Relaxed point defects in Tm2TiO5 (Pnma)

Each is one defect in a periodic cell, named by the atoms that it adds and removes. Nearby atoms may have rearranged, and its site needn't be the most stable one. Unless it was free, the lattice is the bulk crystal's, which may come from another functional.

One interstitial B atom (BO60Ti12Tm24, charge +3), loosely relaxed in HSE06:
97
Lattice="10.1788 0 0 0 10.8595 0 0 0 11.119" pbc="T T T"
B 1.26 9.955 0.343
O 2.078 0.34 0.456
O 2.362 4.528 0.542
O 2.077 8.71 0.457
Tm 3.819 2.802 0.676
Tm 3.819 6.253 0.677
Tm 4.017 9.957 0.994
O 7.811 0.888 1.238
O 5.06 0.986 1.194
O 5.074 4.528 1.171
O 5.061 8.071 1.193
O 7.811 8.161 1.238
Ti 8.465 9.954 1.224
Ti 8.492 2.721 1.277
O 7.825 4.525 1.253
Ti 8.492 6.327 1.277
O 0.171 9.957 1.374
O 0.041 2.689 1.682
O 0.041 6.362 1.683
Tm 1.26 4.527 2.507
Tm 1.231 0.965 2.647
O 2.571 2.673 2.558
O 2.571 6.381 2.558
Tm 1.231 8.087 2.648
O 2.431 9.957 2.692
O 7.655 2.715 2.97
O 7.655 6.333 2.97
O 7.732 9.955 2.958
Tm 6.388 0.924 3.076
Tm 6.363 4.524 3.076
Tm 6.389 8.126 3.076
O 5.029 9.956 3.573
O 5.11 2.71 3.88
O 5.11 6.338 3.88
Ti 3.401 2.714 4.313
O 2.727 4.527 4.301
O 10.164 4.525 4.341
Ti 3.401 6.338 4.314
Ti 3.368 9.956 4.302
O 2.711 0.919 4.361
O 10.163 0.888 4.416
O 2.712 8.134 4.362
O 10.163 8.158 4.417
Tm 8.828 2.742 4.914
Tm 8.828 6.306 4.915
O 7.418 0.893 5.037
O 7.399 4.525 5.025
O 7.417 8.155 5.037
Tm 8.808 9.954 4.969
O 2.821 2.701 6.145
O 2.82 6.351 6.145
O 2.856 9.957 6.109
Tm 1.383 4.525 6.191
Tm 1.356 0.913 6.262
Tm 1.356 8.138 6.263
O 0.049 2.779 6.654
O 0.049 6.267 6.654
O 0.061 9.956 6.716
O 7.487 2.731 6.79
Ti 6.774 4.524 6.82
O 7.487 6.318 6.79
O 7.468 9.955 6.834
Ti 6.86 0.924 6.85
Ti 6.86 8.126 6.851
O 5.127 0.96 7.242
O 5.127 8.096 7.242
O 5.055 4.528 7.261
Tm 4.142 9.958 7.945
Tm 3.896 2.719 8.107
Tm 3.897 6.336 8.107
O 2.669 0.702 8.296
O 2.579 4.528 8.251
O 2.669 8.355 8.295
Tm 8.913 2.779 8.537
O 7.565 4.525 8.531
Tm 8.912 6.271 8.537
O 7.656 0.904 8.557
O 7.656 8.145 8.557
Tm 9.051 9.955 8.62
O 0.064 1.148 8.914
O 0.065 7.901 8.914
O 10.174 4.527 9.43
Ti 1.599 0.955 9.711
Ti 1.599 8.099 9.71
Ti 1.701 4.528 9.883
O 2.341 2.642 10.007
O 5.144 2.739 9.971
O 5.145 6.31 9.971
O 2.343 6.414 10.007
O 5.002 9.958 10.044
O 0.801 9.956 10.089
Tm 6.485 0.949 10.461
Tm 6.529 4.525 10.478
Tm 6.485 8.101 10.46
O 7.91 2.708 10.592
O 7.909 6.341 10.592
O 7.856 9.955 10.597

One interstitial B atom (BO60Ti12Tm24, charge +2, atomic moments summing to 0.8 μB), loosely relaxed in HSE06:
97
Lattice="10.1788 0 0 0 10.8595 0 0 0 11.119" pbc="T T T"
B 1.178 9.955 0.405
O 2.018 0.328 0.49
O 2.369 4.527 0.543
O 2.016 8.722 0.492
Tm 3.806 2.799 0.66
Tm 3.806 6.255 0.66
Tm 3.969 9.956 0.96
O 7.789 0.892 1.245
O 5.033 0.972 1.194
O 5.073 4.527 1.163
O 7.819 4.525 1.249
O 5.034 8.083 1.194
O 7.79 8.157 1.245
Ti 8.439 9.954 1.235
Ti 8.487 2.721 1.283
Ti 8.488 6.328 1.283
O 0.135 9.957 1.485
O 0.032 2.69 1.697
O 0.032 6.361 1.699
Tm 1.263 4.527 2.501
O 2.57 2.668 2.552
O 2.57 6.386 2.553
Tm 1.23 0.961 2.668
Tm 1.23 8.091 2.67
O 2.44 9.957 2.711
O 7.639 2.717 2.97
O 7.638 6.332 2.97
O 7.695 9.955 2.957
Tm 6.365 0.923 3.085
Tm 6.35 4.525 3.076
Tm 6.365 8.127 3.085
O 5.034 9.956 3.632
O 5.105 2.711 3.881
O 5.105 6.337 3.881
Ti 3.394 2.709 4.315
O 2.72 4.526 4.281
O 10.158 4.525 4.316
Ti 3.394 6.343 4.316
Ti 3.359 9.956 4.33
O 2.704 0.924 4.377
O 10.146 0.904 4.419
O 2.706 8.129 4.378
O 10.146 8.145 4.421
Tm 8.83 2.744 4.906
Tm 8.831 6.305 4.906
O 7.41 0.897 5.035
O 7.394 4.525 5.026
O 7.41 8.152 5.034
Tm 8.814 9.955 4.957
O 2.834 2.72 6.139
O 2.832 6.329 6.139
O 2.842 9.957 6.122
Tm 1.395 4.525 6.173
Tm 1.334 0.924 6.337
Tm 1.332 8.127 6.342
O 0.053 2.818 6.633
O 0.053 6.229 6.632
O 0.057 9.959 6.668
O 7.518 2.726 6.799
Ti 6.805 4.525 6.837
O 7.519 6.323 6.799
O 7.497 9.955 6.831
Ti 6.877 0.92 6.857
Ti 6.877 8.129 6.857
O 5.152 0.95 7.24
O 5.153 8.102 7.239
O 5.092 4.527 7.276
Tm 4.109 9.955 7.965
Tm 3.894 2.708 8.114
Tm 3.894 6.345 8.114
O 2.727 0.759 8.235
O 2.595 4.526 8.241
O 2.73 8.293 8.231
Tm 8.963 2.754 8.536
O 7.618 4.526 8.536
Tm 8.965 6.299 8.536
O 7.666 0.907 8.573
O 7.666 8.142 8.573
Tm 9.069 9.955 8.603
O 0.138 1.071 8.704
O 0.14 7.985 8.693
O 0.019 4.528 9.428
Ti 1.615 0.859 9.695
Ti 1.616 8.196 9.693
Ti 1.726 4.529 9.876
O 2.347 2.618 10.004
O 5.165 2.741 9.974
O 5.167 6.308 9.974
O 2.351 6.436 10.003
O 5.021 9.957 10.047
O 0.599 9.957 10.205
Tm 6.485 0.943 10.46
Tm 6.545 4.525 10.464
Tm 6.485 8.107 10.46
O 7.941 2.701 10.591
O 7.941 6.349 10.592
O 7.833 9.955 10.608

One interstitial B atom (BO60Ti12Tm24, charge +1), loosely relaxed in HSE06:
97
Lattice="10.1788 0 0 0 10.8595 0 0 0 11.119" pbc="T T T"
B 1.095 9.961 0.373
O 1.881 0.363 0.558
O 2.357 4.527 0.555
O 1.87 8.697 0.558
Tm 3.871 9.955 0.631
Tm 3.791 2.788 0.653
Tm 3.795 6.261 0.654
O 4.956 0.92 1.156
O 5.065 4.524 1.16
O 4.957 8.129 1.156
Ti 8.406 9.957 1.243
O 7.721 0.892 1.256
Ti 8.456 2.716 1.302
O 7.793 4.525 1.276
Ti 8.457 6.335 1.302
O 7.725 8.158 1.257
O 0.059 9.966 1.465
O 10.173 2.706 1.729
O 10.174 6.346 1.73
O 2.542 2.669 2.535
Tm 1.228 4.527 2.498
O 2.543 6.385 2.534
Tm 1.22 0.951 2.649
Tm 1.221 8.101 2.649
O 2.457 9.957 2.69
O 7.613 2.704 2.992
O 7.612 6.344 2.991
O 7.656 9.955 2.979
Tm 6.314 0.904 3.084
Tm 6.338 4.524 3.082
Tm 6.316 8.146 3.084
O 5.078 9.956 3.82
O 5.084 2.718 3.854
O 5.084 6.33 3.852
O 2.679 4.527 4.24
Ti 3.37 2.722 4.287
Ti 3.371 6.329 4.287
Ti 3.358 9.956 4.302
O 2.69 0.935 4.362
O 10.106 0.895 4.398
O 10.138 4.527 4.367
O 2.69 8.118 4.361
O 10.107 8.154 4.398
Tm 8.801 2.729 4.926
Tm 8.801 6.32 4.926
O 7.375 0.904 5.044
O 7.378 4.526 5.041
O 7.375 8.146 5.044
Tm 8.779 9.955 4.964
O 2.827 2.767 6.097
O 2.828 6.282 6.096
O 2.8 9.956 6.087
Tm 1.379 4.525 6.177
Tm 1.359 0.915 6.256
Tm 1.36 8.135 6.254
O 0.056 2.76 6.681
O 0.057 6.289 6.682
O 0.045 9.955 6.681
O 7.515 2.724 6.815
O 7.515 6.326 6.816
O 7.476 9.955 6.843
Ti 6.833 0.924 6.865
Ti 6.81 4.525 6.867
Ti 6.834 8.127 6.866
O 5.115 0.951 7.264
O 5.1 4.528 7.3
O 5.116 8.103 7.265
Tm 3.986 9.956 7.979
O 2.59 0.889 8.087
Tm 3.843 2.697 8.119
Tm 3.846 6.354 8.119
O 2.588 8.16 8.086
O 2.572 4.529 8.249
O 7.642 0.924 8.564
Tm 8.986 2.721 8.576
O 7.657 4.526 8.552
Tm 8.986 6.33 8.577
O 7.643 8.127 8.564
Tm 9.001 9.956 8.595
O 0.041 0.941 9.024
O 0.041 8.111 9.031
O 0.024 4.526 9.451
Ti 1.663 0.701 9.736
Ti 1.666 8.344 9.734
O 2.81 9.953 9.751
Ti 1.727 4.523 9.896
O 2.346 2.58 10.031
O 5.161 2.737 9.972
O 5.163 6.309 9.972
O 2.349 6.48 10.037
O 5.314 9.956 9.99
Tm 6.492 0.93 10.45
Tm 6.535 4.524 10.46
Tm 6.493 8.12 10.451
O 7.943 2.713 10.607
O 7.943 6.336 10.608
O 7.943 9.956 10.599

One interstitial Ag atom (AgO60Ti12Tm24, charge +1), loosely relaxed in r2SCAN:
97
Lattice="10.1788 0 0 0 10.8595 0 0 0 11.119" pbc="T T T"
Ag 9.867 8.153 0.093
O 2.272 0.886 0.509
O 2.273 4.545 0.509
O 2.245 8.146 0.487
Tm 3.697 2.716 0.633
Tm 3.71 6.329 0.641
Tm 3.71 9.963 0.64
O 5.014 0.908 1.175
O 5.014 4.524 1.175
O 5.009 8.146 1.178
O 7.718 0.923 1.284
Ti 8.437 2.717 1.311
O 7.719 4.511 1.283
O 7.721 8.146 1.309
Ti 8.374 6.282 1.369
Ti 8.372 10.011 1.37
O 10.17 2.716 1.714
O 10.131 6.354 1.755
O 10.13 9.938 1.756
Tm 1.221 0.914 2.508
O 2.523 2.716 2.549
Tm 1.221 4.518 2.508
O 2.523 6.34 2.565
Tm 1.272 8.145 2.607
O 2.523 9.952 2.565
O 7.604 2.717 3.014
O 7.562 6.325 3.045
O 7.561 9.967 3.046
Tm 6.267 0.927 3.087
Tm 6.268 4.506 3.086
Tm 6.263 8.146 3.098
O 5.085 2.717 3.881
O 5.086 6.324 3.889
O 5.085 9.968 3.889
O 2.669 0.913 4.289
Ti 3.347 2.717 4.271
O 2.669 4.52 4.289
Ti 3.354 6.322 4.282
O 2.701 8.146 4.328
Ti 3.353 9.97 4.282
O 10.124 0.908 4.379
O 10.124 4.523 4.379
O 10.141 8.147 4.412
Tm 8.809 2.716 4.92
Tm 8.804 6.326 4.932
Tm 8.803 9.967 4.932
O 7.385 0.916 5.045
O 7.385 4.517 5.046
O 7.403 8.146 5.047
O 2.793 2.716 6.077
O 2.792 6.32 6.084
O 2.791 9.972 6.084
Tm 1.374 0.913 6.195
Tm 1.375 4.52 6.195
Tm 1.376 8.145 6.214
O 0.056 2.717 6.733
O 0.051 6.317 6.713
O 0.051 9.974 6.713
O 7.523 2.717 6.83
O 7.502 6.324 6.826
O 7.501 9.968 6.827
Ti 6.826 0.924 6.851
Ti 6.826 4.509 6.851
Ti 6.85 8.146 6.859
O 5.091 0.928 7.245
O 5.091 4.504 7.245
O 5.124 8.146 7.25
Tm 3.93 6.306 8.032
Tm 3.93 9.986 8.032
O 2.575 0.91 8.109
Tm 3.873 2.716 8.058
O 2.576 4.522 8.109
O 2.688 8.146 8.054
O 7.644 0.914 8.572
Tm 8.97 2.716 8.623
O 7.644 4.518 8.572
Tm 8.95 6.303 8.564
O 7.684 8.146 8.576
Tm 8.95 9.989 8.563
O 0.14 8.144 9.098
O 0.007 0.891 9.397
O 0.007 4.541 9.396
Ti 1.867 8.145 9.711
Ti 1.742 0.905 9.808
Ti 1.742 4.527 9.808
O 2.471 6.338 9.821
O 2.47 9.953 9.821
O 2.403 2.716 9.855
O 5.146 2.717 9.954
O 5.172 6.334 9.952
O 5.172 9.957 9.951
Tm 6.459 0.915 10.483
Tm 6.46 4.517 10.483
Tm 6.45 8.146 10.487
O 7.897 2.716 10.615
O 7.926 6.35 10.629
O 7.925 9.944 10.629

One interstitial Ag atom (AgO60Ti12Tm24, charge +3), loosely relaxed in r2SCAN:
97
Lattice="10.1788 0 0 0 10.8595 0 0 0 11.119" pbc="T T T"
Ag 0.028 7.241 0
O 2.295 0.901 0.509
O 2.246 4.58 0.492
O 1.852 7.992 0.483
Tm 3.685 2.718 0.637
Tm 3.758 6.284 0.676
Tm 3.811 10.076 0.689
O 4.868 8.171 1.135
O 5.064 0.93 1.166
O 4.975 4.501 1.172
O 7.637 4.572 1.216
O 7.812 0.897 1.278
Ti 8.447 2.714 1.298
O 7.569 8.089 1.304
Ti 8.417 9.935 1.342
Ti 8.246 6.293 1.478
O 10.173 2.737 1.709
O 10.068 6.382 1.822
O 10.143 9.892 1.762
Tm 1.191 0.9 2.493
O 2.524 2.704 2.54
Tm 1.252 4.485 2.528
O 2.541 9.948 2.526
O 2.484 6.353 2.56
Tm 1.247 8.202 2.668
O 7.616 2.753 2.982
O 7.592 9.939 3.025
Tm 6.33 0.922 3.08
Tm 6.221 4.473 3.112
O 7.53 6.314 3.128
Tm 6.219 8.177 3.129
O 5.064 6.323 3.828
O 5.095 10 3.848
O 5.091 2.682 3.871
O 2.644 0.903 4.266
Ti 3.354 2.688 4.266
O 2.696 4.504 4.282
Ti 3.345 6.32 4.261
O 2.718 8.164 4.318
Ti 3.367 9.991 4.267
O 10.131 0.895 4.388
O 10.133 4.549 4.366
O 10.124 8.144 4.424
Tm 8.835 2.72 4.916
Tm 8.808 9.97 4.928
O 7.406 0.93 5.039
O 7.38 4.491 5.045
Tm 8.813 6.324 4.952
O 7.385 8.162 5.042
O 2.81 2.693 6.075
O 2.834 6.322 6.073
O 2.836 9.99 6.07
Tm 1.381 0.902 6.199
Tm 1.408 4.514 6.188
Tm 1.404 8.157 6.162
O 0.087 2.727 6.723
O 0.094 6.339 6.692
O 0.083 9.932 6.749
Ti 6.863 0.934 6.849
O 7.573 2.72 6.85
Ti 6.85 4.491 6.848
O 7.501 6.318 6.797
O 7.522 9.979 6.833
Ti 6.875 8.162 6.855
O 5.126 0.94 7.239
O 5.123 4.483 7.269
O 5.156 8.159 7.287
Tm 3.888 2.701 8.033
Tm 3.999 6.306 7.989
O 2.691 8.169 7.988
Tm 3.996 10.011 8.001
O 2.599 0.873 8.13
O 2.629 4.542 8.086
Tm 8.974 6.28 8.45
O 7.689 0.918 8.576
Tm 9.025 2.723 8.621
O 7.674 4.537 8.592
O 7.734 8.128 8.557
Tm 8.965 9.999 8.586
O 0.079 4.582 9.342
O 0.151 8.104 9.297
O 0.044 0.89 9.404
Ti 1.971 8.192 9.636
Ti 1.77 0.913 9.816
O 2.41 2.727 9.837
Ti 1.804 4.548 9.769
O 2.639 6.391 9.806
O 5.151 2.691 9.949
O 2.572 9.917 9.895
O 5.236 9.982 9.942
O 5.344 6.311 9.979
Tm 6.398 4.405 10.425
Tm 6.448 8.203 10.436
Tm 6.529 0.905 10.48
O 7.918 2.723 10.606
O 8.39 6.49 10.635
O 7.966 9.902 10.622

One interstitial Ag atom (AgO60Ti12Tm24, charge -1), loosely relaxed in r2SCAN:
97
Lattice="10.1788 0 0 0 10.8595 0 0 0 11.119" pbc="T T T"
Ag 0.515 9.955 0.239
O 2.297 0.896 0.517
O 2.295 4.525 0.515
O 2.296 8.155 0.517
Tm 3.7 2.71 0.626
Tm 3.7 6.342 0.627
Tm 3.767 9.955 0.637
O 5.037 0.916 1.174
O 5.034 4.525 1.177
O 5.037 8.135 1.174
O 7.768 0.908 1.275
Ti 8.46 2.714 1.302
O 7.779 4.526 1.264
Ti 8.459 6.339 1.302
O 7.767 8.144 1.274
Ti 8.403 9.956 1.319
O 0.013 2.714 1.731
O 0.012 6.339 1.732
Tm 1.236 4.526 2.51
O 9.966 9.954 2.5
Tm 1.221 0.925 2.6
O 2.551 2.721 2.569
O 2.552 6.331 2.569
Tm 1.222 8.126 2.6
O 2.519 9.955 2.555
O 7.605 2.72 2.995
O 7.605 6.332 2.995
O 7.462 9.955 3
Tm 6.287 0.915 3.076
Tm 6.307 4.526 3.055
Tm 6.287 8.136 3.076
O 5.099 2.727 3.893
O 5.099 6.324 3.894
O 5.061 9.955 3.902
O 2.681 0.911 4.325
Ti 3.363 2.717 4.291
O 2.682 4.526 4.306
Ti 3.363 6.335 4.291
O 2.681 8.14 4.325
Ti 3.333 9.955 4.293
O 10.132 4.526 4.352
O 10.173 1.024 4.469
O 10.174 8.027 4.47
Tm 8.908 9.955 4.73
Tm 8.812 2.737 4.921
Tm 8.812 6.314 4.921
O 7.434 0.9 5.02
O 7.374 4.526 5.029
O 7.434 8.153 5.019
O 2.808 2.717 6.098
O 2.807 6.333 6.098
O 2.787 9.955 6.1
Tm 1.382 4.526 6.192
Tm 1.349 0.922 6.283
Tm 1.348 8.13 6.284
O 0.051 2.799 6.706
O 0.051 6.252 6.706
O 0.05 9.956 6.661
Ti 6.877 0.885 6.838
O 7.516 2.721 6.81
Ti 6.822 4.526 6.842
O 7.516 6.331 6.81
Ti 6.877 8.167 6.837
O 7.529 9.955 6.823
O 5.14 0.921 7.227
O 5.086 4.525 7.232
O 5.14 8.131 7.227
Tm 3.972 9.955 8.03
O 2.675 0.899 8.11
Tm 3.902 2.721 8.064
O 2.584 4.526 8.121
Tm 3.903 6.33 8.063
O 2.675 8.153 8.111
O 7.671 0.91 8.569
Tm 8.962 2.735 8.575
O 7.613 4.526 8.564
Tm 8.962 6.316 8.575
O 7.672 8.141 8.569
Tm 9.02 9.956 8.645
O 0.116 1.018 8.984
O 0.116 8.034 8.983
O 0 4.526 9.412
Ti 1.75 0.878 9.759
Ti 1.736 4.526 9.814
Ti 1.75 8.174 9.758
O 2.594 9.955 9.807
O 2.413 2.709 9.851
O 2.414 6.342 9.85
O 5.201 9.955 9.942
O 5.158 2.73 9.954
O 5.158 6.321 9.954
Tm 6.489 0.905 10.478
Tm 6.483 4.526 10.495
Tm 6.489 8.147 10.479
O 7.925 2.712 10.602
O 7.926 6.34 10.602
O 7.817 9.956 10.606

One interstitial Ag atom (AgO60Ti12Tm24, charge -3), loosely relaxed in r2SCAN:
97
Lattice="10.1788 0 0 0 10.8595 0 0 0 11.119" pbc="T T T"
O 2.26 0.893 0.544
O 2.26 4.538 0.543
O 2.398 8.146 0.528
Tm 3.683 2.717 0.616
Tm 3.703 6.345 0.625
Tm 3.704 9.947 0.624
O 5.032 0.927 1.174
O 5.032 4.507 1.174
O 5.016 8.145 1.184
O 7.793 0.915 1.269
Ti 8.462 2.717 1.307
O 7.793 4.518 1.27
Ti 8.474 6.354 1.317
O 7.658 8.147 1.278
Ti 8.472 9.94 1.319
O 0.025 2.716 1.71
O 10.059 6.227 2.271
O 10.057 10.064 2.275
Tm 1.18 8.146 2.501
Tm 1.23 0.913 2.562
O 2.583 2.716 2.565
Tm 1.232 4.518 2.561
O 2.538 6.329 2.558
O 2.537 9.964 2.558
O 7.608 2.716 3.006
O 7.51 6.353 2.993
O 7.508 9.941 2.994
Tm 6.306 0.901 3.053
Tm 6.306 4.532 3.052
Tm 6.258 8.146 3.077
O 5.112 2.717 3.9
O 5.067 6.318 3.917
O 5.066 9.973 3.915
O 2.682 0.912 4.318
Ti 3.375 2.716 4.284
O 2.682 4.521 4.319
Ti 3.326 6.358 4.292
O 2.698 8.146 4.285
Ti 3.326 9.934 4.292
O 10.149 1.023 4.424
O 10.15 4.411 4.422
O 10.169 8.144 4.496
Tm 8.869 6.317 4.801
Tm 8.87 9.974 4.8
Tm 8.806 2.717 4.941
O 7.395 0.9 5.017
O 7.397 4.534 5.017
O 7.43 8.146 5.017
O 2.827 2.716 6.093
O 2.756 6.347 6.102
O 2.757 9.944 6.102
Tm 1.376 0.929 6.213
Tm 1.375 4.503 6.213
Tm 1.251 8.146 6.45
O 0.012 6.182 6.638
O 0.016 10.108 6.638
Ti 6.835 0.89 6.838
O 0.058 2.717 6.756
O 7.503 2.716 6.804
Ti 6.833 4.542 6.838
O 7.526 6.337 6.802
Ti 6.882 8.147 6.835
O 7.533 9.957 6.798
O 5.094 0.915 7.225
O 5.093 4.516 7.227
O 5.147 8.147 7.212
O 2.579 0.916 8.121
Tm 3.857 2.716 8.088
O 2.579 4.516 8.12
Tm 3.899 6.334 8.058
O 2.728 8.146 8.131
Tm 3.9 9.959 8.058
O 0.194 8.145 8.49
O 7.62 0.91 8.552
Tm 8.951 2.715 8.6
O 7.622 4.521 8.552
Tm 9.014 6.337 8.589
O 7.664 8.147 8.584
Tm 9.014 9.956 8.59
O 10.162 0.946 9.326
O 10.163 4.487 9.327
Ti 1.717 0.865 9.836
Ti 1.718 4.566 9.836
O 2.498 6.314 9.829
Ti 1.73 8.147 9.82
O 2.501 9.978 9.828
O 2.393 2.715 9.876
O 5.131 2.717 9.945
O 5.154 6.324 9.945
O 5.156 9.967 9.945
Tm 6.483 0.901 10.495
Tm 6.484 4.532 10.495
Tm 6.453 8.147 10.484
O 7.886 2.716 10.599
O 7.81 6.304 10.59
O 7.811 9.988 10.589
Ag 9.768 8.15 10.99

One interstitial Ag atom (AgO60Ti12Tm24, charge -2, atomic moments summing to 0.8 μB), loosely relaxed in r2SCAN:
97
Lattice="10.1788 0 0 0 10.8595 0 0 0 11.119" pbc="T T T"
O 2.26 0.904 0.532
O 2.261 4.528 0.531
O 2.396 8.146 0.522
Tm 3.702 2.716 0.624
Tm 3.7 6.341 0.629
Tm 3.7 9.951 0.629
O 5.035 0.925 1.171
O 5.035 4.508 1.171
O 5.004 8.146 1.184
O 7.786 0.908 1.276
Ti 8.459 2.717 1.31
O 7.786 4.525 1.276
O 7.622 8.146 1.304
Ti 8.454 6.363 1.351
Ti 8.453 9.929 1.352
O 0.018 2.717 1.713
O 10.067 6.224 2.207
O 10.064 10.067 2.211
Tm 1.185 8.146 2.487
Tm 1.235 0.921 2.554
O 2.584 2.716 2.561
Tm 1.235 4.511 2.553
O 2.531 6.327 2.554
O 2.53 9.965 2.555
O 7.609 2.716 3.007
O 7.51 6.347 3.008
O 7.508 9.944 3.007
Tm 6.296 0.908 3.058
Tm 6.297 4.525 3.057
Tm 6.232 8.146 3.088
O 5.112 2.717 3.897
O 5.062 6.316 3.911
O 5.061 9.976 3.911
O 2.681 0.912 4.316
Ti 3.375 2.717 4.282
O 2.681 4.521 4.315
Ti 3.322 6.358 4.289
O 2.693 8.146 4.284
Ti 3.322 9.934 4.29
O 10.147 1.006 4.418
O 10.147 4.426 4.417
O 10.164 8.145 4.481
Tm 8.862 6.319 4.823
Tm 8.862 9.973 4.822
Tm 8.811 2.716 4.937
O 7.394 0.904 5.022
O 7.395 4.529 5.023
O 7.423 8.146 5.02
O 2.826 2.716 6.091
O 2.754 6.347 6.102
O 2.754 9.945 6.102
Tm 1.381 0.928 6.205
Tm 1.381 4.505 6.205
Tm 1.265 8.146 6.437
O 0.015 6.196 6.649
O 0.015 10.096 6.648
Ti 6.835 0.899 6.835
O 0.064 2.717 6.767
O 7.51 2.716 6.812
Ti 6.835 4.533 6.835
O 7.521 6.334 6.802
Ti 6.871 8.146 6.831
O 7.522 9.959 6.801
O 5.097 0.916 7.226
O 5.098 4.517 7.227
O 5.141 8.146 7.21
O 2.585 0.92 8.117
Tm 3.881 2.716 8.074
O 2.586 4.513 8.118
Tm 3.9 6.33 8.056
O 2.737 8.146 8.129
Tm 3.9 9.962 8.056
O 0.204 8.146 8.548
O 7.636 0.913 8.553
Tm 8.96 2.716 8.609
O 7.637 4.52 8.553
Tm 8.989 6.33 8.552
O 7.663 8.146 8.578
Tm 8.988 9.962 8.552
O 10.174 0.916 9.369
O 10.175 4.516 9.372
Ti 1.733 0.891 9.825
Ti 1.733 4.541 9.825
O 2.464 6.305 9.837
Ti 1.755 8.146 9.808
O 2.466 9.987 9.837
O 2.418 2.716 9.864
O 5.152 2.717 9.945
O 5.157 6.325 9.947
O 5.157 9.966 9.947
Tm 6.491 0.898 10.497
Tm 6.492 4.535 10.497
Tm 6.442 8.146 10.489
O 7.896 2.717 10.606
O 7.854 6.322 10.6
O 7.854 9.97 10.6
Ag 9.724 8.148 10.952

One interstitial Ag atom (AgO60Ti12Tm24, atomic moments summing to 0.8 μB), relaxed in r2SCAN:
97
Lattice="10.1788 0 0 0 10.8595 0 0 0 11.119" pbc="T T T"
O 2.269 0.896 0.517
O 2.27 4.536 0.517
O 2.308 8.146 0.509
Tm 3.704 2.716 0.636
Tm 3.706 6.332 0.65
Tm 3.706 9.96 0.649
O 5.026 0.915 1.173
O 5.026 4.517 1.173
O 4.99 8.146 1.178
O 7.75 0.908 1.275
Ti 8.45 2.716 1.312
O 7.749 4.525 1.274
O 7.634 8.146 1.322
Ti 8.419 6.325 1.373
Ti 8.419 9.967 1.375
O 0.004 2.716 1.724
O 10.125 6.258 1.947
O 10.123 10.035 1.959
Tm 1.23 0.92 2.534
Tm 1.23 4.513 2.533
Tm 1.214 8.146 2.535
O 2.561 2.717 2.558
O 2.532 6.339 2.563
O 2.532 9.953 2.563
O 7.607 2.716 3.008
O 7.549 6.332 3.037
O 7.547 9.96 3.037
Tm 6.282 0.917 3.072
Tm 6.283 4.516 3.071
Tm 6.246 8.146 3.096
O 5.1 2.717 3.891
O 5.073 6.326 3.894
O 5.073 9.965 3.895
O 2.677 0.911 4.306
Ti 3.364 2.717 4.28
O 2.677 4.522 4.307
Ti 3.339 6.339 4.285
O 2.661 8.146 4.323
Ti 3.339 9.953 4.285
O 10.132 0.95 4.405
O 10.132 4.484 4.403
O 10.132 8.144 4.425
Tm 8.813 2.716 4.929
Tm 8.82 6.322 4.893
Tm 8.821 9.969 4.892
O 7.383 0.917 5.037
O 7.382 4.516 5.037
O 7.403 8.146 5.038
O 2.807 2.716 6.091
O 2.783 6.33 6.096
O 2.783 9.961 6.096
Tm 1.377 0.919 6.2
Tm 1.377 4.513 6.2
Tm 1.35 8.146 6.263
O 0.043 6.277 6.678
O 0.043 10.014 6.678
Ti 6.825 0.918 6.842
O 0.06 2.716 6.754
O 7.518 2.716 6.828
Ti 6.825 4.514 6.842
O 7.506 6.325 6.808
Ti 6.851 8.146 6.846
O 7.507 9.967 6.807
O 5.09 0.923 7.239
O 5.09 4.509 7.24
O 5.124 8.146 7.237
Tm 3.917 6.319 8.044
Tm 3.916 9.974 8.044
O 2.583 0.909 8.121
Tm 3.881 2.716 8.068
O 2.583 4.523 8.121
O 2.698 8.146 8.086
Tm 8.958 6.305 8.531
Tm 8.958 9.987 8.531
O 7.641 0.913 8.564
Tm 8.964 2.716 8.619
O 7.641 4.519 8.564
O 7.675 8.146 8.567
O 0.176 8.144 8.868
O 0.008 0.896 9.386
O 0.008 4.536 9.387
Ti 1.74 0.904 9.817
Ti 1.739 4.529 9.817
O 2.456 6.337 9.839
Ti 1.833 8.146 9.763
O 2.456 9.955 9.839
O 2.412 2.716 9.858
O 5.161 2.717 9.958
O 5.173 6.332 9.955
O 5.173 9.959 9.955
Tm 6.481 0.905 10.492
Tm 6.481 4.527 10.491
Tm 6.438 8.146 10.491
O 7.903 2.716 10.612
O 7.94 6.359 10.612
O 7.939 9.935 10.613
Ag 9.7 8.151 10.979
